Relaxed point defects in MgCdS2 (Pna21)

Each is one defect in a periodic cell, named by the atoms that it adds and removes. Nearby atoms may have rearranged, and its site needn't be the most stable one. Unless it was free, the lattice is the bulk crystal's, which may come from another functional.

One Cd vacancy (Cd11Mg12S24, charge +2), loosely relaxed in r2SCAN+rVV10:
47
Lattice="-7.0561 0 6.6036 0 -8.1448 6.6036 7.0561 8.1448 6.6036" pbc="T T T"
S 0.551 0.938 2.466
Mg -0.521 -1.146 3.209
S -0.682 -4.812 5.849
S -0.63 -1.31 5.804
S 3.029 5.029 5.829
S 2.946 1 5.921
S -4.134 1.16 5.869
S -0.551 2.806 5.985
Cd -3.117 -0.991 6.633
Mg 0.681 0.793 6.689
Mg 4.124 3.001 6.659
S -0.19 -3.053 6.887
S -2.986 -4.993 9.053
S -6.288 -2.989 9.076
S 0.629 0.883 9.096
S -2.93 3.021 9.105
S 4.069 3.123 9.091
S -2.925 -1.075 9.157
S 4.209 -1.028 9.189
S 0.616 5.166 9.169
S 4.193 7.112 9.236
Cd 6.484 3.183 9.752
Cd -4.149 -7.092 9.93
Cd -0.498 3.027 9.921
Mg 2.943 5.122 9.887
Cd -4.148 0.988 10.01
Cd 3.003 1.024 10.026
Mg 3.518 -3.08 10.115
Mg -4.046 -3.047 10.075
Cd -0.906 -5.557 10.172
Mg -0.841 -0.626 10.153
S 2.928 5.068 12.309
S -4.045 -3.144 12.427
S -0.454 -1 12.445
S 2.932 1.103 12.539
S -0.623 3.003 12.47
Cd 0.552 5.163 13.139
Mg -6.427 -6.964 13.232
Cd 0.627 -3.15 13.242
Cd -2.894 -1.142 13.234
Mg 4.02 3.144 13.235
Mg -2.907 -5.029 13.266
Cd 4.161 -0.977 13.298
Mg 0.614 1.051 13.267
S 0.541 1.03 15.703
Mg -0.534 -0.96 16.543
S -0.53 -0.794 18.983

One Cd vacancy (Cd11Mg12S24, charge +4), relaxed in r2SCAN+rVV10:
47
Lattice="-7.0561 0 6.6036 0 -8.1448 6.6036 7.0561 8.1448 6.6036" pbc="T T T"
S 0.525 1.008 2.387
Mg -0.595 -1.02 3.101
S -0.398 -0.834 5.608
S -4.024 1.002 5.739
S 2.945 5.025 5.67
S 2.928 1.047 5.805
S -0.562 3.004 5.942
S 1.04 -2.322 6.015
Cd -2.825 -1.114 6.543
Mg 4.067 3.079 6.509
Mg 0.723 1.108 6.719
Mg -2.702 2.626 6.84
S 0.262 -3.694 7.221
S -6.459 -2.999 9.031
S 3.976 3.051 8.96
S -2.958 -5.106 9.08
S 4.148 -1.137 9.148
S -2.919 -1.05 9.076
S 0.529 0.918 9.092
S -2.977 3.072 9.118
S 4.152 6.997 9.141
S 0.547 -3.103 9.222
Mg -4.129 -3.064 9.322
S 0.635 5.093 9.273
Cd -4.161 -7.235 9.785
Mg 2.974 -3.095 9.875
Mg -0.659 -0.998 9.878
Cd -4.175 0.998 9.911
Cd 2.933 0.955 9.887
Mg 2.97 5.031 9.9
Cd -0.576 3.009 9.995
Cd -0.661 -5.228 10.087
S -0.508 -1.122 12.276
S -0.55 7.215 12.315
S 2.982 0.97 12.41
S 3.074 4.971 12.356
S -0.602 2.908 12.558
Cd 0.598 5.091 13.021
Mg 0.661 0.864 13.083
Cd 4.142 -1.128 13.222
Mg -6.172 -7.479 13.284
Mg 3.85 2.95 13.313
Cd 0.686 -3.072 13.381
Cd -2.649 -0.654 13.368
S 0.553 0.83 15.538
Cd -0.626 2.983 15.63
Mg -0.598 -1.076 16.503

One Cd vacancy (Cd11Mg12S24, charge +1, atomic moments summing to 0.6 μB), loosely relaxed in r2SCAN+rVV10:
47
Lattice="-7.0561 0 6.6036 0 -8.1448 6.6036 7.0561 8.1448 6.6036" pbc="T T T"
S 0.471 0.871 2.583
Mg -0.655 -1.147 3.39
S 2.941 5.104 5.547
S -0.523 -1.123 5.818
S 2.942 1.037 5.877
S -4.18 1.121 5.856
S -0.562 2.904 6.053
Mg 4.042 3.112 6.438
Cd -2.901 -0.956 6.582
Mg 0.648 0.845 6.666
Mg -2.892 -4.849 6.841
S -0.168 -4.144 7.009
S 0.377 -3.375 8.867
S 3.97 3.117 8.906
S -6.422 -2.997 9.081
S -3.005 -1.164 9.126
S 4.127 -1.112 9.1
S 0.555 0.849 9.115
S -2.995 2.99 9.064
S 4.132 7.047 9.089
S -3.084 -5.08 9.212
S 0.59 5.127 9.207
Mg 2.918 -3.137 9.673
Mg -0.695 -1.134 9.756
Cd -4.222 -7.227 9.918
Cd 2.981 0.994 9.903
Cd -0.6 2.985 9.901
Mg 2.936 5.091 9.869
Cd -4.161 0.923 9.966
Mg -4.184 -3.086 10.089
Cd -0.776 -5.331 10.192
S -0.457 -1.033 12.192
S 3.039 5.078 12.297
S 3.096 1.265 12.45
S -4.13 -3.122 12.478
S -0.585 3.074 12.514
Mg 0.703 0.99 12.998
Cd -2.852 -1.084 13.127
Cd 4.128 -0.979 13.135
Cd 0.651 5.311 13.109
Mg -2.939 -5.053 13.219
Cd 0.639 -3.062 13.265
Mg -6.376 -6.936 13.43
S 0.538 0.827 15.457
Cd -0.607 3.02 15.528
Mg -0.641 -1.028 16.513
S -0.51 -0.687 18.942

One Cd vacancy (Cd11Mg12S24, charge +3, atomic moments summing to 0.6 μB), loosely relaxed in r2SCAN+rVV10:
47
Lattice="-7.0561 0 6.6036 0 -8.1448 6.6036 7.0561 8.1448 6.6036" pbc="T T T"
S 0.553 0.96 2.437
Mg -0.545 -1.112 3.121
S -0.549 -1.316 5.741
S -0.591 -4.779 5.817
S 2.891 1.015 5.92
S -4.115 1.114 5.853
S 2.993 5.025 5.876
S -0.618 2.864 5.998
S 0.306 -3.032 6.536
Cd -3.115 -1.035 6.662
Mg 0.638 0.888 6.719
Mg 4.099 2.999 6.679
S -2.973 -4.974 9.07
S -6.335 -2.999 9.068
S 0.602 0.886 9.116
S -2.967 3.032 9.133
S 4.023 3.11 9.104
S -2.922 -1.082 9.172
S 4.162 -1.039 9.235
S 0.589 5.161 9.214
S 4.166 7.111 9.243
Cd 6.437 3.153 9.698
Cd -4.158 -7.09 9.899
Cd -0.525 3.024 9.947
Mg 2.924 5.12 9.89
Mg -4.105 -3.041 9.988
Cd -4.166 0.984 10.012
Cd 2.967 1.028 10.06
Cd -0.886 -5.554 10.18
Mg 3.483 -3.086 10.176
Mg -0.842 -0.631 10.183
S 2.945 5.052 12.318
S -4.076 -3.122 12.417
S -0.554 7.314 12.393
S -0.524 -1.011 12.483
S -0.649 2.979 12.491
S 2.936 1.116 12.57
Cd 0.548 5.128 13.115
Mg -6.41 -7.036 13.209
Mg -2.954 -5.095 13.324
Cd 0.607 -3.129 13.3
Cd -2.93 -1.043 13.318
Cd 4.136 -0.988 13.309
Mg 0.603 1.038 13.282
Mg 4.031 3.146 13.259
S 0.528 1.013 15.715
Mg -0.562 -0.967 16.559

One Cd vacancy (Cd23Mg24S48, charge -2), relaxed in r2SCAN+rVV10:
95
Lattice="-7.0561 -8.1448 -6.6036 -7.0561 8.1448 -6.6036 14.1122 0 -6.6036" pbc="T T T"
S 0.532 0.95 -17.355
Mg 2.966 -3.065 -16.482
Mg -0.575 -1.017 -16.499
Cd -4.13 1.02 -16.505
Cd 2.92 1.01 -16.489
S -4.072 -3.116 -14.091
S -7.594 -0.975 -14.088
S -0.548 -0.975 -14.054
S 3.016 5.03 -14.064
S 2.993 -3.114 -14.048
S -0.649 2.978 -13.959
S -4.175 1.065 -13.949
S 2.891 1.051 -13.931
Cd 0.609 5.074 -13.267
Mg 4.188 -5.095 -13.217
Cd 0.626 -3.062 -13.187
Cd -9.978 -1.015 -13.172
Cd -2.936 -1.025 -13.183
Cd 4.275 -1.032 -13.231
Mg -6.494 1.006 -13.193
Mg 0.577 1.018 -13.208
Mg -2.953 3.044 -13.204
Mg 4.113 3.03 -13.215
S 0.524 -7.182 -10.76
S -3.008 -5.033 -10.766
S 4.062 -5.048 -10.755
S -6.526 0.942 -10.762
S 0.525 0.95 -10.763
S 7.592 0.959 -10.754
S -10.042 3.1 -10.75
S -3.012 3.096 -10.762
S 4.061 3.104 -10.765
S -6.428 -3.007 -10.667
S 7.705 -2.975 -10.702
S 0.622 5.142 -10.686
S 4.16 7.064 -10.652
S 0.62 -3.004 -10.63
S -9.939 -1.085 -10.633
S -2.909 -1.094 -10.644
S 4.154 -1.08 -10.645
S 7.692 5.143 -10.632
Cd 6.512 -5.001 -9.959
Cd -0.633 -5.087 -9.871
Mg 2.957 -3.061 -9.909
Mg 9.939 -3.054 -9.932
Mg 6.509 -1.087 -9.935
Mg -0.599 -1.029 -9.876
Cd -4.153 0.989 -9.859
Cd 2.925 0.993 -9.904
Cd 9.988 1.004 -9.9
Cd -7.674 3.032 -9.874
Cd 6.46 3.04 -9.898
Cd -0.615 3.056 -9.912
Mg -4.118 5.087 -9.895
Mg 2.938 5.089 -9.924
Mg -0.589 7.114 -9.916
Mg -4.139 -3.063 -9.795
Mg -7.622 -1.046 -9.793
Cd -7.652 -5.069 -9.735
S 2.973 -3.119 -7.458
S 6.505 -0.953 -7.46
S -4.05 5.023 -7.459
S -4.178 -3.138 -7.43
S -7.503 -1.052 -7.428
S -0.561 -0.957 -7.444
S -0.634 2.997 -7.37
S -7.566 7.182 -7.449
S -4.153 -7.084 -7.326
S -0.648 -5.164 -7.327
S -7.651 -5.083 -7.263
S -4.15 1.066 -7.326
S 2.878 1.078 -7.346
S 9.941 1.08 -7.339
S -7.669 2.984 -7.323
S 6.411 3.003 -7.338
Mg -6.508 -7.047 -6.604
Mg -3.011 -5.023 -6.611
Cd 0.571 -3.057 -6.59
Cd -3.018 -1.135 -6.615
Cd 4.125 -1.017 -6.596
Cd 11.203 -1.002 -6.613
Mg -6.501 0.928 -6.615
Mg 0.558 1.017 -6.586
Mg 7.631 1.021 -6.6
Mg -2.946 3.032 -6.581
Mg 4.094 3.052 -6.592
Cd -6.447 5.08 -6.585
Cd 0.6 5.08 -6.571
S 0.524 0.974 -4.159
S -2.972 3.107 -4.152
S 0.624 -3.007 -4.036
S -2.889 -1.081 -4.039
S 4.143 -1.074 -4.044
Mg -0.587 -1.011 -3.288
Cd 2.897 1.026 -3.26

One Cd vacancy (Cd23Mg24S48), relaxed in r2SCAN+rVV10:
95
Lattice="-7.0561 -8.1448 -6.6036 -7.0561 8.1448 -6.6036 14.1122 0 -6.6036" pbc="T T T"
S 0.542 0.832 -17.219
Mg 2.948 -3.045 -16.464
Mg -0.629 -1.145 -16.471
Cd -4.246 0.865 -16.476
Cd 2.957 0.965 -16.429
S 2.913 5.057 -14.296
S -4.032 -3.132 -14.098
S -7.616 -0.927 -14.103
S 3.045 -3.113 -14.034
S -0.541 -1.011 -14.036
S -4.162 1.012 -13.929
S 2.861 1.105 -13.908
S -0.669 2.966 -13.801
Cd 4.223 -0.963 -13.271
Mg 4.069 3.124 -13.286
Cd 0.645 -3.103 -13.198
Cd -9.984 -0.951 -13.159
Mg -6.477 1.016 -13.178
Cd 0.609 5.085 -13.195
Cd -2.912 -1.061 -13.129
Mg 0.563 0.967 -13.134
Mg -3.016 3.027 -13.144
Mg 4.254 -4.928 -12.956
S 6.816 -4.426 -12.942
S 7.384 -3.492 -11.103
S 0.487 -7.238 -10.878
S -3.004 -5.014 -10.769
S 7.598 0.893 -10.785
S -10.017 3.007 -10.816
S 4.05 3.104 -10.83
S 0.596 -3.012 -10.652
S -6.368 -2.893 -10.672
S 4.061 -1.124 -10.691
S -6.549 0.972 -10.748
S 0.503 0.954 -10.693
S -3.027 3.121 -10.704
S 0.611 5.126 -10.65
S 7.695 5.091 -10.657
S 4.136 7.011 -10.727
S 3.936 -5.121 -10.579
S -9.92 -1.105 -10.626
S -2.925 -1.083 -10.601
Mg 9.914 -3.175 -10.22
Mg 6.408 -1.158 -10.211
Cd -0.599 -5.128 -9.931
Mg -0.609 -1.045 -9.855
Cd -4.175 1.006 -9.863
Cd 2.926 1.015 -9.924
Cd 9.961 0.978 -9.851
Cd 6.434 2.997 -9.941
Cd -7.656 3.079 -9.864
Mg -4.139 5.137 -9.908
Mg 2.937 5.06 -9.923
Mg -0.615 7.109 -9.931
Mg 2.881 -3.07 -9.827
Cd -0.643 3.05 -9.835
Cd 6.289 -5.367 -9.681
Mg -4.088 -3.064 -9.734
Mg -7.632 -0.984 -9.741
S 6.601 -1.025 -7.7
S -4.085 5.118 -7.467
S -0.577 -5.155 -7.379
S -4.143 -3.122 -7.358
S 2.978 -3.104 -7.4
S -7.528 -0.955 -7.365
S -0.563 -0.941 -7.431
S 2.933 1.071 -7.371
S 6.446 2.963 -7.385
S -4.179 -7.03 -7.348
S -4.175 1.12 -7.333
S 10.096 1.221 -7.312
S -7.69 3.144 -7.322
S -0.628 3.037 -7.245
Mg -2.915 -5.034 -6.673
Cd 4.239 -1.013 -6.69
Cd 11.145 -1.029 -6.696
Mg 7.708 0.981 -6.726
Cd 0.567 -3.034 -6.562
Cd -3.012 -1.049 -6.646
Mg 0.618 0.994 -6.62
Mg -6.526 1.071 -6.644
Mg 4.138 3.039 -6.601
Mg -3.016 3.104 -6.624
Cd 0.659 5.185 -6.633
Cd -6.481 5.281 -6.61
Mg -6.412 -6.866 -6.378
S 0.552 0.944 -4.16
S -3.039 3.101 -4.159
S -2.968 -1.11 -4.057
S 4.151 -1.065 -4.122
S 0.587 -2.943 -4.009
Cd -0.569 3.147 -3.998
Mg -0.66 -0.986 -3.25
Cd 2.963 1.023 -3.287
S -0.534 -0.688 -0.814
